Relaxed point defects in Hg4BeSe5 (I-4)

Each is one defect in a periodic cell, named by the atoms that it adds and removes. Nearby atoms may have rearranged, and its site needn't be the most stable one. Unless it was free, the lattice is the bulk crystal's, which may come from another functional.

One interstitial Cd atom (Be5CdHg20Se25, charge +2), relaxed in r2SCAN+rVV10:
51
Lattice="0 9.3359 -5.9569 9.3359 0 -5.9569 -4.6679 -4.6679 -8.9354" pbc="T T T"
Hg 3.786 2.028 -17.869
Se -0.024 4.713 -16.325
Se 5.469 2.994 -16.124
Hg 0.941 2.705 -14.913
Be 4.645 4.652 -14.889
Hg 2.589 -0.588 -14.756
Se -2.971 5.407 -13.666
Se 2.996 3.831 -13.644
Se 6.277 5.46 -13.603
Se 4.723 -0.014 -13.386
Se -0.76 1.699 -13.161
Se 0.837 -1.679 -13.115
Hg 5.317 -2.181 -12.034
Hg 7.351 3.681 -11.998
Hg 1.993 5.591 -11.988
Hg 1.968 -3.793 -11.855
Be 0.007 0.022 -11.927
Hg 3.742 1.972 -11.912
Hg -2.006 3.719 -11.888
Hg 5.693 7.358 -11.839
Se 1.686 0.807 -10.69
Se -1.625 -0.77 -10.629
Se 7.684 8.577 -10.641
Se 0.038 4.635 -10.49
Se 3.875 6.303 -10.257
Se 5.467 3.045 -10.241
Se 3.807 -2.992 -10.11
Hg 0.906 2.661 -8.97
Be 4.666 4.684 -8.967
Hg -1.048 6.451 -8.99
Hg -0.955 -2.637 -8.872
Hg 2.595 -0.884 -8.936
Hg -2.67 0.955 -8.942
Hg 6.429 1.024 -8.895
Hg 2.851 8.299 -8.922
Se 2.992 3.85 -7.755
Se 6.34 5.523 -7.751
Se 4.612 -0.086 -7.407
Se 0.788 -1.674 -7.186
Se -0.774 1.665 -7.231
Se 8.517 1.786 -7.151
Se 0.783 7.539 -7.167
Hg 4.029 2.086 -6.098
Be -0.005 0.007 -5.972
Hg 2.126 5.327 -5.813
Se -1.811 -0.786 -4.782
Se 1.775 0.824 -4.763
Se -0.055 4.713 -4.53
Cd -0.021 -0.001 -2.99
Hg 1.002 2.896 -2.989
Be 0.005 -0.004 -0.012

One interstitial Cd atom (Be5CdHg20Se25, charge +1, atomic moments summing to 0.7 μB), relaxed in r2SCAN+rVV10:
51
Lattice="0 9.3359 -5.9569 9.3359 0 -5.9569 -4.6679 -4.6679 -8.9354" pbc="T T T"
Hg 3.725 2.004 -17.916
Se -0.027 4.661 -16.402
Se 5.419 2.957 -16.129
Hg 0.965 2.672 -14.986
Be 4.662 -4.657 -14.888
Hg 2.643 -0.936 -14.916
Be 4.65 4.654 -14.899
Se 2.946 3.914 -13.661
Se 6.332 5.487 -13.657
Se -2.986 5.445 -13.648
Se 4.659 -0.027 -13.459
Se 0.773 -1.698 -13.206
Se -0.691 1.753 -13.1
Hg 3.748 2.001 -12.067
Hg 5.515 -2.025 -11.971
Hg 1.956 -3.724 -11.902
Be -0.014 -0.041 -11.948
Hg 1.969 5.637 -11.891
Hg 5.616 7.366 -11.882
Hg 7.082 3.644 -11.786
Hg -2.052 3.761 -11.849
Se 1.771 0.632 -10.778
Se -1.682 -0.809 -10.696
Se 7.654 8.57 -10.665
Se -0.008 4.655 -10.369
Se 3.868 -3.021 -10.199
Se 3.871 6.336 -10.194
Se 5.309 2.889 -10.106
Hg 1.082 2.433 -9.116
Hg -1.025 6.912 -9.095
Hg -0.957 -2.697 -8.967
Hg -2.689 0.9 -8.971
Hg 2.669 8.389 -8.953
Hg 2.648 -1.036 -8.893
Be 4.629 4.676 -8.938
Hg 6.676 0.919 -8.813
Se 2.974 3.838 -7.67
Se 6.346 5.439 -7.737
Se 4.642 -0.054 -7.465
Cd -0.043 4.637 -7.485
Se -0.794 1.694 -7.259
Se 0.734 -1.69 -7.21
Se 8.583 1.699 -7.207
Se 0.78 7.661 -7.213
Be -0.001 0.023 -5.99
Hg 3.743 1.91 -5.964
Hg 2.164 5.673 -5.817
Se -1.786 -0.661 -4.82
Se 1.661 0.772 -4.726
Se -0.036 4.651 -4.525
Hg 0.953 2.671 -3.026
